Relaxed point defects in CaGa2O4 (Pna21)

Each is one defect in a periodic cell, named by the atoms that it adds and removes. Nearby atoms may have rearranged, and its site needn't be the most stable one. Unless it was free, the lattice is the bulk crystal's, which may come from another functional.

Mn in place of one Ga atom (Ca16Ga31MnO64, charge +1, atomic moments summing to 2.9 μB), relaxed in HSE06:
112
Lattice="0 7.7279 9.1339 0 7.7279 -9.1339 -10.3278 7.7279 0" pbc="T T T"
Ga -6.377 13.799 -7.545
O -8.229 13.885 -7.5
O -4.672 10.256 -7.35
O -3.137 7.955 -6.201
Ga -3.613 9.731 -5.958
Ga -8.999 13.078 -5.99
O -0.433 5.887 -5.938
O -1.867 10.36 -5.946
O -5.608 13.476 -5.902
Ca -1.219 7.665 -4.557
Ca -6.339 11.618 -4.562
O -4.227 10.542 -4.407
O -8.216 13.485 -4.366
O -3.036 13.547 -4.374
O -9.368 16.418 -4.441
Ca -1.842 11.65 -4.097
Ca -6.998 15.358 -4.12
O -9.9 19.04 -3.775
O -10.012 11.396 -3.557
O -4.823 15.626 -3.578
O -4.876 7.908 -3.523
Ga -4.192 6.304 -2.986
Ga -3.982 9.397 -2.969
Ga -9.125 9.914 -2.984
Ga -9.369 13.018 -3.008
Ga -4.171 14.014 -2.996
Ga -9.107 17.598 -2.961
O -7.261 17.681 -2.974
O -2.131 9.281 -2.911
O -7.271 9.981 -2.927
O -0.515 6.355 -2.803
O -5.644 12.944 -2.803
O -2.003 11.787 -1.656
O -7.192 15.231 -1.662
O -2.034 4.066 -1.606
O -7.245 7.474 -1.599
O -8.434 20.393 -1.514
Ga -1.318 2.367 -1.397
Ga -1.573 5.855 -1.404
O -3.316 6.472 -1.403
Ga -6.51 9.181 -1.421
Ga -1.369 10.063 -1.396
O -8.466 12.833 -1.444
Ga -6.726 13.451 -1.424
Ga -1.53 13.57 -1.412
O -3.259 14.222 -1.437
Ga -6.481 16.931 -1.429
O -9.919 17.294 -1.363
O -9.87 9.594 -1.322
O -4.746 9.715 -1.316
O -4.717 17.46 -1.345
Ca -4.01 3.856 0.003
Ca -4 11.559 0.033
Ca -9.149 15.485 0.005
O -6.112 4.942 0.148
O -0.948 6.693 0.129
Ca -9.131 7.79 0.059
O -6.107 12.632 0.122
O -0.897 14.401 0.125
O -2.047 1.916 0.247
O -7.322 9.622 0.195
O -2.153 9.681 0.232
O -7.275 17.366 0.185
Ca -3.337 7.764 0.446
Ca -8.485 11.555 0.38
Ca -3.302 15.495 0.434
Ca -8.479 19.262 0.444
O -0.31 4.068 1.034
O -0.33 11.757 0.979
O -5.482 15.288 0.972
O -5.512 7.605 1.107
Ga -0.991 2.494 1.619
O -3.058 5.47 1.638
Ga -1.207 5.57 1.577
Ga -6.189 9.227 1.572
Ga -0.979 10.157 1.581
O -3.046 13.195 1.614
Ga -1.193 13.251 1.562
Ga -6.344 13.791 1.551
O -8.198 13.895 1.591
Ga -6.131 16.894 1.559
O -9.849 16.799 1.78
O -4.767 10.315 1.874
O -9.78 9.172 1.964
O -8.258 11.385 2.818
O -3.124 7.968 2.926
O -8.303 19.097 2.918
O -7.212 9.033 3.141
O -1.885 10.414 3.133
Ga -8.967 13.133 3.091
Ga -3.818 13.968 3.137
O -7.029 16.678 3.127
O -0.404 5.901 3.198
Ga -3.834 6.261 3.155
Ga -3.6 9.742 3.171
O -5.584 13.451 3.192
Ga -8.764 17.314 3.157
Mn -8.805 9.739 3.308
Ca -1.164 7.678 4.59
Ca -6.258 11.663 4.583
O -4.194 10.542 4.74
O -8.174 13.468 4.72
O -9.374 16.491 4.712
O -3.056 13.556 4.773
Ca -1.86 11.639 5.026
Ca -7.032 15.414 4.996
Ga -9.324 12.933 6.061
O -2.086 9.289 6.233
Ga -3.939 9.377 6.161
O -0.473 6.254 6.287
O -5.641 12.934 6.352
Ga -6.753 13.421 7.712

Mn in place of one Ga atom (Ca16Ga31MnO64, atomic moments summing to 3.8 μB), loosely relaxed in HSE06:
112
Lattice="0 7.7279 9.1339 0 7.7279 -9.1339 -10.3278 7.7279 0" pbc="T T T"
Ga -6.367 13.803 -7.541
O -8.219 13.905 -7.465
O -4.715 10.257 -7.337
O -3.136 7.966 -6.203
Ga -3.636 9.74 -5.958
O -1.938 10.449 -5.996
Ga -8.986 13.069 -5.972
O -0.428 5.852 -5.925
O -5.602 13.46 -5.899
Ca -1.161 7.685 -4.593
Ca -6.34 11.62 -4.541
O -4.252 10.53 -4.394
O -8.192 13.472 -4.354
O -3.04 13.543 -4.371
O -9.3 16.349 -4.44
Ca -1.86 11.633 -4.104
Ca -6.993 15.396 -4.128
O -9.963 19.03 -3.685
O -4.877 7.886 -3.564
O -9.997 11.409 -3.552
O -4.812 15.628 -3.563
Ga -4.21 6.277 -3.007
Ga -3.99 9.364 -2.977
Ga -9.126 9.921 -2.965
Ga -9.363 13.035 -2.999
Ga -4.171 14.015 -2.991
Ga -9.111 17.553 -3.008
O -2.134 9.288 -2.941
O -7.277 10 -2.869
O -7.272 17.725 -2.915
O -0.516 6.363 -2.816
O -5.633 12.932 -2.782
O -7.172 15.236 -1.653
O -2.055 4.09 -1.648
O -7.231 7.48 -1.592
O -2.008 11.781 -1.65
O -8.454 20.439 -1.482
Ga -1.343 2.392 -1.401
Ga -1.593 5.878 -1.421
O -3.333 6.505 -1.428
Ga -6.514 9.181 -1.363
Ga -1.344 10.056 -1.428
O -8.474 12.858 -1.426
Ga -6.725 13.455 -1.414
Ga -1.53 13.563 -1.415
O -3.266 14.203 -1.425
Ga -6.488 16.944 -1.413
O -9.912 17.248 -1.387
O -4.723 17.473 -1.353
O -9.891 9.616 -1.31
O -4.738 9.687 -1.318
Ca -4.006 3.833 0.022
Ca -3.98 11.567 -0.006
Ca -9.153 15.471 -0.004
O -6.116 4.944 0.148
O -0.965 6.706 0.114
Ca -9.174 7.812 0.103
O -6.105 12.624 0.123
O -0.913 14.394 0.128
O -2.138 1.966 0.214
O -2.115 9.671 0.206
O -7.281 17.353 0.208
O -7.303 9.608 0.271
Ca -3.361 7.799 0.433
Ca -8.528 11.523 0.377
Ca -3.294 15.491 0.436
Ca -8.463 19.263 0.444
O -0.372 4.068 0.961
O -0.313 11.758 0.97
O -5.469 15.272 0.998
O -5.513 7.613 1.13
Ga -1.023 2.482 1.594
O -3.079 5.49 1.62
Ga -1.225 5.568 1.556
Ga -0.96 10.151 1.561
O -3.038 13.195 1.621
Ga -1.187 13.242 1.567
Ga -6.354 13.773 1.558
O -8.198 13.941 1.595
Ga -6.147 16.867 1.58
Ga -6.142 9.248 1.665
O -4.636 10.279 1.782
O -9.831 16.796 1.779
O -9.933 9.111 1.904
O -8.284 11.415 2.717
O -3.102 7.964 2.938
O -8.293 19.089 2.921
O -1.837 10.398 3.133
Ga -8.978 13.111 3.069
Ga -3.826 13.974 3.136
O -0.414 5.908 3.171
Ga -3.833 6.265 3.153
Mn -8.746 9.684 3.227
Ga -3.562 9.746 3.163
O -5.582 13.418 3.19
O -7.032 16.66 3.158
Ga -8.762 17.306 3.167
O -6.911 9.252 3.345
Ca -6.308 11.558 4.533
Ca -1.161 7.673 4.583
O -4.166 10.551 4.723
O -8.207 13.446 4.719
O -9.372 16.498 4.73
O -3.053 13.553 4.763
Ca -1.841 11.655 5.009
Ca -7.045 15.378 5.021
Ga -9.339 12.917 6.077
O -2.083 9.295 6.225
Ga -3.938 9.39 6.153
O -0.477 6.27 6.292
O -5.672 12.924 6.324
Ga -6.755 13.422 7.707

Mn in place of one Ga atom (Ca16Ga31MnO64, charge -1, atomic moments summing to 4.7 μB), relaxed in HSE06:
112
Lattice="0 7.7279 9.1339 0 7.7279 -9.1339 -10.3278 7.7279 0" pbc="T T T"
Ga -6.362 13.771 -7.568
O -8.211 13.868 -7.485
O -4.692 10.27 -7.332
O -3.102 7.967 -6.202
Ga -3.586 9.747 -5.977
O -1.885 10.448 -6.026
Ga -8.978 13.071 -5.977
O -0.423 5.846 -5.922
O -5.589 13.397 -5.938
Ca -1.12 7.681 -4.55
Ca -6.328 11.601 -4.557
O -4.208 10.53 -4.41
O -8.187 13.47 -4.353
O -3.064 13.536 -4.366
O -9.368 16.336 -4.253
Ca -1.845 11.64 -4.121
Ca -7.073 15.464 -4.134
O -4.825 7.883 -3.583
O -9.989 11.401 -3.575
O -9.985 19.082 -3.591
O -4.867 15.619 -3.545
Ga -4.208 6.256 -3.009
Ga -3.949 9.365 -2.99
Ga -9.124 9.912 -2.981
Ga -9.35 13.016 -2.993
Ga -4.211 14.008 -2.997
O -2.095 9.296 -2.924
O -7.272 9.991 -2.899
Ga -9.126 17.589 -2.949
O -7.277 17.759 -2.873
O -0.517 6.321 -2.798
O -5.642 12.891 -2.759
O -2.062 4.068 -1.665
O -7.175 7.49 -1.637
O -2.048 11.793 -1.645
O -7.191 15.229 -1.621
Ga -1.356 2.363 -1.422
Ga -1.593 5.848 -1.407
O -3.331 6.485 -1.426
Ga -6.491 9.195 -1.384
O -9.914 9.568 -1.359
O -4.719 9.709 -1.353
Ga -1.337 10.094 -1.408
O -8.475 12.811 -1.412
Ga -6.742 13.445 -1.407
Ga -1.574 13.574 -1.422
O -3.312 14.203 -1.425
Ga -6.489 16.937 -1.401
O -4.724 17.463 -1.354
O -8.487 20.536 -1.436
O -9.89 17.355 -1.284
Ca -3.991 3.819 0.012
Ca -4.001 11.571 -0.013
Ca -9.161 15.494 0.008
O -6.113 4.908 0.12
O -0.96 6.684 0.121
Ca -9.162 7.766 0.053
O -0.947 14.389 0.118
O -2.168 1.968 0.188
O -7.267 9.616 0.236
O -2.114 9.665 0.209
O -6.119 12.649 0.151
O -7.271 17.353 0.227
Ca -3.353 7.792 0.436
Ca -3.285 15.485 0.437
Ca -8.498 19.245 0.421
Ca -8.49 11.505 0.461
O -0.364 4.038 0.936
O -0.338 11.761 0.983
O -5.44 15.289 1.033
O -5.509 7.565 1.056
Ga -0.984 2.416 1.547
O -3.065 5.464 1.617
Ga -1.21 5.526 1.557
Ga -0.973 10.15 1.57
O -3.045 13.194 1.633
Ga -1.193 13.257 1.572
Ga -6.364 13.805 1.579
O -8.191 14.08 1.63
Ga -6.129 16.884 1.594
O -9.927 9.016 1.727
Ga -6.14 9.192 1.65
O -4.608 10.223 1.722
O -9.834 16.808 1.784
O -8.204 11.564 2.786
O -3.125 7.941 2.939
O -8.296 19.091 2.912
Ga -3.836 6.235 3.14
O -1.848 10.356 3.148
Ga -8.947 13.199 3.101
Ga -3.823 13.989 3.147
O -0.415 5.919 3.167
Mn -8.831 9.704 3.246
Ga -3.59 9.727 3.152
O -5.582 13.449 3.207
O -7.001 16.718 3.184
Ga -8.753 17.311 3.163
O -6.837 9.178 3.306
Ca -6.365 11.527 4.467
Ca -1.174 7.693 4.56
O -4.189 10.541 4.705
O -9.379 16.498 4.71
O -8.24 13.548 4.779
O -3.048 13.536 4.764
Ca -1.841 11.644 5.003
Ca -7.005 15.404 5.028
Ga -3.969 9.383 6.136
Ga -9.363 12.983 6.111
O -2.115 9.279 6.201
O -0.524 6.313 6.297
O -5.678 12.912 6.303
Ga -6.745 13.422 7.693
